Relaxed point defects in IrSiTe (Pbca)

Each is one defect in a periodic cell, named by the atoms that it adds and removes. Nearby atoms may have rearranged, and its site needn't be the most stable one. Unless it was free, the lattice is the bulk crystal's, which may come from another functional.

One Si vacancy (Ir64Si63Te64, charge -4), relaxed in r2SCAN:
191
Lattice="0 12.5648 -11.6442 0 12.5648 11.6442 12.5858 0 -11.6442" pbc="T T T"
Ir 12.446 16.396 -18.829
Ir 12.511 10.164 -18.707
Ir 9.513 13.3 -18.71
Si 10.397 11.128 -18.263
Si 11.638 14.289 -18.252
Si 7.244 10.859 -16.671
Si 8.501 14.001 -16.672
Ir 9.362 11.802 -16.227
Te 12.049 18.66 -15.545
Te 11.866 6.213 -15.425
Te 10.156 9.349 -15.431
Te 5.581 12.498 -15.423
Te 11.869 12.471 -15.411
Te 10.178 15.615 -15.448
Te 8.718 6.214 -13.687
Te 7.014 9.355 -13.675
Te 2.429 12.501 -13.677
Te 8.731 12.497 -13.68
Te 7.018 15.638 -13.681
Te 8.752 18.771 -13.704
Ir 12.509 5.532 -12.879
Ir 9.518 8.666 -12.879
Ir 6.219 11.813 -12.877
Ir 12.507 11.802 -12.871
Ir 9.524 14.953 -12.885
Ir 12.519 18.093 -12.872
Si 11.67 14.022 -12.458
Si 10.406 17.139 -12.454
Si 11.641 20.26 -12.476
Si 10.39 4.574 -12.444
Si 11.64 7.716 -12.425
Si 4.098 10.865 -12.437
Si 10.391 10.858 -12.435
Si 5.35 14.005 -12.439
Si 8.497 14.259 -10.852
Si 8.494 20.538 -10.852
Si 7.243 4.839 -10.845
Si 8.499 7.97 -10.839
Si 0.95 11.12 -10.847
Si 7.245 11.12 -10.843
Si 2.195 14.271 -10.835
Si 7.248 17.398 -10.848
Ir 9.359 3.886 -10.421
Ir 6.372 7.026 -10.402
Ir 3.072 10.171 -10.403
Ir 9.364 10.164 -10.4
Ir 0.079 13.301 -10.419
Ir 6.376 13.31 -10.404
Ir 9.369 16.448 -10.408
Ir 3.072 16.453 -10.389
Ir 6.374 19.588 -10.405
Ir 9.363 22.731 -10.407
Te 11.865 3.199 -9.643
Te 10.167 6.334 -9.601
Te 5.577 9.485 -9.604
Te 11.873 9.48 -9.6
Te 3.863 12.629 -9.604
Te 10.163 12.623 -9.608
Te 5.575 15.767 -9.607
Te 11.875 15.765 -9.61
Te 10.164 18.905 -9.614
Te 11.872 22.045 -9.616
Te 8.717 3.195 -7.861
Te 7.019 6.337 -7.856
Te 2.431 9.485 -7.855
Te 0.709 12.626 -7.864
Te 7.015 12.622 -7.857
Te 8.723 15.764 -7.861
Te 7.015 18.906 -7.861
Te 8.727 22.052 -7.855
Te 8.729 9.477 -7.85
Te 2.39 15.78 -7.786
Ir 6.211 3.881 -7.063
Ir 3.227 7.027 -7.055
Ir 9.527 7.025 -7.06
Ir 6.218 10.163 -7.059
Ir 12.512 10.178 -7.056
Ir 3.226 13.301 -7.062
Ir 9.521 13.311 -7.057
Ir 6.216 16.45 -7.066
Ir 12.51 16.453 -7.058
Ir 9.521 19.591 -7.064
Ir 6.216 22.733 -7.061
Ir 3.224 19.599 -7.045
Si 4.097 4.837 -6.615
Si 10.421 4.817 -6.628
Si 5.35 7.974 -6.616
Si 11.65 7.974 -6.6
Si 4.096 11.119 -6.617
Si 10.391 11.118 -6.615
Si 5.335 14.261 -6.622
Si 11.64 14.262 -6.617
Si 4.106 17.415 -6.605
Si 10.388 17.402 -6.623
Si 5.351 20.545 -6.616
Si 11.641 20.542 -6.62
Si 2.14 13.994 -5.05
Si 0.95 4.579 -5.023
Si 7.264 4.567 -5.03
Si 2.199 7.718 -5.02
Si 8.506 7.699 -5.021
Si 0.946 10.859 -5.021
Si 7.245 10.851 -5.022
Si 8.486 13.993 -5.023
Si 7.244 17.125 -5.035
Si 2.213 20.307 -5.008
Si 8.495 20.285 -5.03
Ir 6.375 2.384 -4.585
Ir 3.068 5.529 -4.582
Ir 9.383 5.514 -4.6
Ir 0.078 8.665 -4.581
Ir 6.379 8.66 -4.58
Ir 3.072 11.807 -4.586
Ir 9.361 11.804 -4.583
Ir 0.024 14.815 -4.573
Ir 6.362 14.947 -4.587
Ir 9.354 18.093 -4.589
Ir 3.185 18.166 -4.555
Ir 6.376 21.235 -4.578
Te 3.869 3.073 -3.783
Te 5.584 6.206 -3.782
Te 10.172 9.331 -3.787
Te 3.866 9.353 -3.785
Te 5.573 12.491 -3.786
Te 11.866 12.498 -3.784
Te 10.158 15.634 -3.791
Te 3.832 15.652 -3.808
Te 5.587 18.779 -3.775
Te 3.87 21.935 -3.775
Te 0.73 15.654 -2.083
Te 0.719 3.074 -2.029
Te 2.433 6.211 -2.031
Te 0.717 9.35 -2.024
Te 7.014 9.349 -2.033
Te 2.425 12.503 -2.036
Te 8.719 12.491 -2.037
Te 6.998 15.637 -2.04
Te 2.435 18.788 -2.036
Te 0.717 21.918 -2.033
Ir 3.229 2.391 -1.233
Ir 6.221 5.527 -1.234
Ir 3.226 8.666 -1.232
Ir 9.519 8.664 -1.241
Ir 6.213 11.805 -1.237
Ir 12.507 11.808 -1.241
Ir 3.225 14.959 -1.237
Ir 9.513 14.95 -1.249
Ir 6.21 18.094 -1.232
Ir 3.228 21.24 -1.229
Si 4.1 4.577 -0.78
Si 5.347 7.714 -0.795
Si 4.088 10.863 -0.795
Si 10.391 10.852 -0.801
Si 5.341 13.999 -0.8
Si 11.634 14.001 -0.8
Si 4.089 17.145 -0.796
Si 5.346 20.287 -0.788
Si 0.948 4.839 0.811
Si 2.2 7.976 0.809
Si 0.948 11.116 0.805
Si 7.242 11.118 0.797
Si 2.192 14.265 0.786
Si 8.489 14.262 0.793
Si 0.952 17.394 0.784
Si 2.196 20.545 0.8
Ir 3.07 10.167 1.246
Ir 0.082 13.31 1.237
Ir 6.37 13.307 1.235
Ir 3.073 16.449 1.243
Ir 0.082 19.594 1.236
Ir 0.086 7.026 1.252
Te 5.576 9.481 2.034
Te 3.861 12.628 2.037
Te 10.158 12.626 2.036
Te 5.577 15.764 2.034
Te 3.865 18.906 2.041
Te 3.86 6.34 2.052
Te 2.429 9.484 3.797
Te 0.718 12.628 3.787
Te 7.01 12.623 3.783
Te 2.429 15.768 3.789
Te 0.721 18.907 3.781
Te 0.711 6.31 3.859
Ir 3.225 13.312 4.587
Si 4.095 11.121 5.027
Si 5.347 14.258 5.025
Si 0.952 10.866 6.625
Si 2.201 14.005 6.623
Ir 0.087 8.69 7.068
Ir 3.073 11.82 7.064
Ir 0.081 14.955 7.063
